Relaxed structures from a DFT study of an adlayer of PF3 on Si-terminated IrSi(011) (axes b < a < c)

They can include metastable forms and reference structures, such as a clean host or a free molecule. Learned potentials proposed many of the starting structures, and made any amorphous part.

A slab (F30Ir48P10Si48), relaxed in rev-vdW-DF2 with the first 48 atoms held:
136
Lattice="13.176 0 0 -5.5698 11.9409 0 0 0 25" pbc="T T F"
Si 6.923 2.416 6
Si -0.296 2.818 6
Si 2.237 5.401 6
Si 8.194 5.803 6
Si -2.449 8.386 6
Si 3.507 8.788 6
Si 6.04 11.371 6
Si -1.179 11.774 6
Ir 0.398 0.6 6.788
Ir 4.62 2.107 6.788
Ir 8.888 3.585 6.788
Ir -0.066 5.092 6.788
Ir 4.201 6.571 6.788
Ir 8.423 8.078 6.788
Ir -0.485 9.556 6.788
Ir 3.737 11.063 6.788
Ir 6.696 0.194 7.05
Ir 10.963 1.672 7.05
Ir 2.009 3.179 7.05
Ir 6.277 4.657 7.05
Ir -2.677 6.164 7.05
Ir 1.59 7.643 7.05
Ir 5.812 9.15 7.05
Ir -3.096 10.628 7.05
Si 2.703 0.961 7.837
Si 8.66 1.364 7.837
Si 11.193 3.947 7.837
Si 3.973 4.349 7.837
Si 6.506 6.932 7.837
Si -0.713 7.334 7.837
Si 1.82 9.917 7.837
Si 7.777 10.319 7.837
Si 12.434 0.724 8.916
Si 5.215 1.126 8.916
Si 7.747 3.709 8.916
Si 0.528 4.111 8.916
Si 3.061 6.694 8.916
Si 9.018 7.096 8.916
Si -1.625 9.68 8.916
Si 4.331 10.082 8.916
Ir 10.131 0.415 9.704
Ir 1.222 1.894 9.704
Ir 5.444 3.401 9.704
Ir 9.712 4.879 9.704
Ir 0.758 6.386 9.704
Ir 5.025 7.864 9.704
Ir -3.929 9.371 9.704
Ir 0.339 10.849 9.704
Ir 7.532 1.5 9.874
Ir 11.74 2.923 9.916
Ir 2.84 4.474 9.902
Ir 7.105 5.953 9.867
Ir -1.846 7.466 9.902
Ir 2.434 8.966 9.915
Ir -2.262 11.934 9.912
Ir 6.646 10.434 10.011
Si 2.659 11.223 10.649
Si -4.546 11.615 10.7
Si 3.535 2.256 10.752
Si 9.445 2.69 10.79
Si -1.173 5.215 10.794
Si 4.753 5.689 10.766
Si 7.364 8.184 10.787
Si 0.075 8.659 10.778
Si 0.042 2.449 11.759
Si 6.159 2.42 11.81
Si 5.527 11.554 11.811
Si 8.63 5.101 11.855
Si 1.592 5.483 11.856
Si 3.916 8.247 11.853
Si -3.184 8.498 11.869
Si -0.857 11.06 11.886
Ir 6.935 0.19 12.36
Ir 6.309 4.85 12.391
Ir -2.547 6.293 12.549
Ir 1.651 7.864 12.46
Ir -3.224 10.94 12.53
Ir 2.159 3.281 12.554
Ir 11.118 1.815 12.795
Ir 8.376 2.83 13.033
Ir 5.81 9.451 12.954
Ir 4.184 1.315 13.058
Ir 7.963 7.379 13.098
Ir -0.484 4.386 13.178
Si -0.258 6.673 13.168
Ir -1.01 8.89 13.228
Si 4.441 3.646 13.251
Ir 3.706 5.843 13.288
Si 5.68 6.995 13.28
Si 8.2 9.68 13.329
Si 1.069 9.979 13.303
Si 9.023 0.565 13.386
Si 1.828 1.145 13.469
Si 10.355 4.13 13.695
Ir 3.254 10.315 14.123
Ir 7.657 11.818 14.293
P 11.588 1.261 14.881
P 7.527 3.194 15.075
P 4.483 0.837 15.178
P 5.295 9.586 15.195
F 10.225 3.954 15.311
P 0.161 4.366 15.322
P 8.504 7.14 15.308
F 5.962 3.168 15.412
P -0.962 8.415 15.447
P 3.713 5.705 15.538
F 1.047 5.643 15.617
F 10.301 0.878 15.733
F 7.696 4.61 15.719
F 5.938 0.735 15.758
F 4.815 8.219 15.836
F -3.896 8.443 15.767
F 6.817 9.327 15.793
F -1.678 11.464 15.801
F 1.139 3.296 15.922
F -1.457 6.998 15.925
F 0.526 8.174 15.935
F 12.077 2.221 16.047
F 9.514 6.151 15.96
F 5.185 5.752 16.113
P 2.465 10.489 16.183
F 3.915 1.823 16.259
F 8.007 2.365 16.32
F 3.343 4.354 16.254
P -4.865 11.711 16.369
F 7.445 7.068 16.463
F 0.925 10.502 16.489
F 5.096 10.509 16.503
F -0.751 4.574 16.584
F 3.052 6.679 16.573
F -1.464 9.206 16.707
F 1.539 0.97 16.92
F -3.992 10.564 16.947
F 2.823 11.733 17.057
F 2.831 9.363 17.206
F 7.19 11.726 17.458
